Relaxed crystal structures

CaVO3F (P4/nmm), relaxed in r2SCAN:
{"group": "P4/nmm", "origin": 2, "cell": {"a": 3.588, "c": 11.463}, "sites": [["Ca", "2c", 0.25, 0.25, 0.1232], ["V", "2c", 0.25, 0.25, 0.6639], ["O", "2c", 0.25, 0.25, 0.812], ["O", "4f", 0.75, 0.25, 0.3632], ["F", "2a", 0.75, 0.25, 0]]}

CaVO3F (P21/m), relaxed in r2SCAN:
{"group": "P2_1/m", "cell": {"a": 5.299, "b": 3.533, "c": 9.252, "beta": 101.94}, "sites": [["Ca", "2e", 0.656, 0.75, 0.3694], ["V", "2e", 0.0742, 0.25, 0.1444], ["O", "2e", 0.3829, 0.25, 0.2222], ["O", "2e", 0.9056, 0.25, 0.2757], ["O", "2e", 0.99, 0.25, 0.9192], ["F", "2e", 0.7039, 0.25, 0.5258]]}

CaVO3F (P-62c), relaxed in r2SCAN:
{"group": "P-62c", "cell": {"a": 6.904, "c": 11.198}, "sites": [["Ca", "6g", 0.3372, 0, 0], ["V", "6h", 0.5739, 0.9507, 0.25], ["O", "6h", 0.606, 0.708, 0.25], ["O", "12i", 0.6923, 0.0928, 0.1278], ["F", "2a", 0, 0, 0], ["F", "4f", "1/3", "2/3", 0.0644]]}

CaVO3F (Pcca), relaxed in r2SCAN:
{"group": "Pcca", "cell": {"a": 5.212, "b": 9.692, "c": 5.868}, "sites": [["Ca", "4c", 0, 0.6365, 0.25], ["V", "4c", 0, 0.1164, 0.25], ["O", "4d", 0.25, 0, 0.3445], ["O", "8f", 0.864, 0.2249, 0.4326], ["F", "4e", 0.25, 0.5, -0.015]]}

CaVO3F (Pnma), relaxed in r2SCAN:
{"group": "Pnma", "cell": {"a": 11.598, "b": 3.596, "c": 6.951}, "sites": [["Ca", "4c", 0.2324, 0.75, 0.3639], ["V", "4c", 0.9737, 0.25, 0.1797], ["O", "4c", 0.0888, 0.25, 0.3161], ["O", "4c", 0.8584, 0.25, 0.3221], ["O", "4c", 0.0399, 0.25, 0.9043], ["F", "4c", 0.2003, 0.75, 0.0384]]}

CaVO3F (Pmn21), no spin, relaxed in r2SCAN:
{"group": "Pmn2_1", "cell": {"a": 3.597, "b": 13.177, "c": 6.804}, "sites": [["Ca", "2a", 0, 0.5129, 0.864], ["Ca", "2a", 0, 0.9366, 0.9496], ["V", "2a", 0, 0.2582, 0.1747], ["V", "2a", 0, 0.7022, 0.3092], ["O", "2a", 0, 0.3563, 0.3216], ["O", "2a", 0, 0.1504, 0.3055], ["O", "2a", 0, 0.3076, 0.8975], ["O", "2a", 0, 0.8, 0.1655], ["O", "2a", 0, 0.5968, 0.1736], ["O", "2a", 0, 0.7535, 0.5905], ["F", "2a", 0, 0.5447, 0.5394], ["F", "2a", 0, 1.0077, 0.6315]]}

CaVO3F (P21/m), relaxed in r2SCAN:
{"group": "P2_1/m", "cell": {"a": 6.032, "b": 3.596, "c": 6.939, "beta": 107.14}, "sites": [["Ca", "2e", 0.452, 0.75, 0.7515], ["V", "2e", 0.9297, 0.25, 0.8031], ["O", "2e", 0.1533, 0.25, 0.714], ["O", "2e", 0.6907, 0.25, 0.6035], ["O", "2e", 0.0865, 0.25, 0.1172], ["F", "2e", 0.377, 0.75, 0.0559]]}

CaVO3F (C2/m), relaxed in r2SCAN:
{"group": "I2/m", "cell": {"a": 7.361, "b": 7.132, "c": 6.444, "beta": 89.89}, "sites": [["Ca", "4i", 0.7313, 0, 0.1368], ["V", "4i", 0.2506, 0, 0.3776], ["O", "4i", 0.4215, 0, 0.2069], ["O", "8j", 0.2559, 0.1841, 0.5367], ["F", "4i", 0.0503, 0, 0.21]]}

CaVO3F (Pnma), relaxed in r2SCAN:
{"group": "Pnma", "cell": {"a": 13.052, "b": 3.639, "c": 5.941}, "sites": [["Ca", "4c", 0.8704, 0.75, 0.5296], ["V", "4c", 0.9023, 0.25, 0.9927], ["O", "4c", 0.8603, 0.25, 0.2532], ["O", "4c", 0.7968, 0.25, 0.8319], ["O", "4c", 0.0604, 0.25, 0.0481], ["F", "4c", 0.0307, 0.75, 0.3588]]}
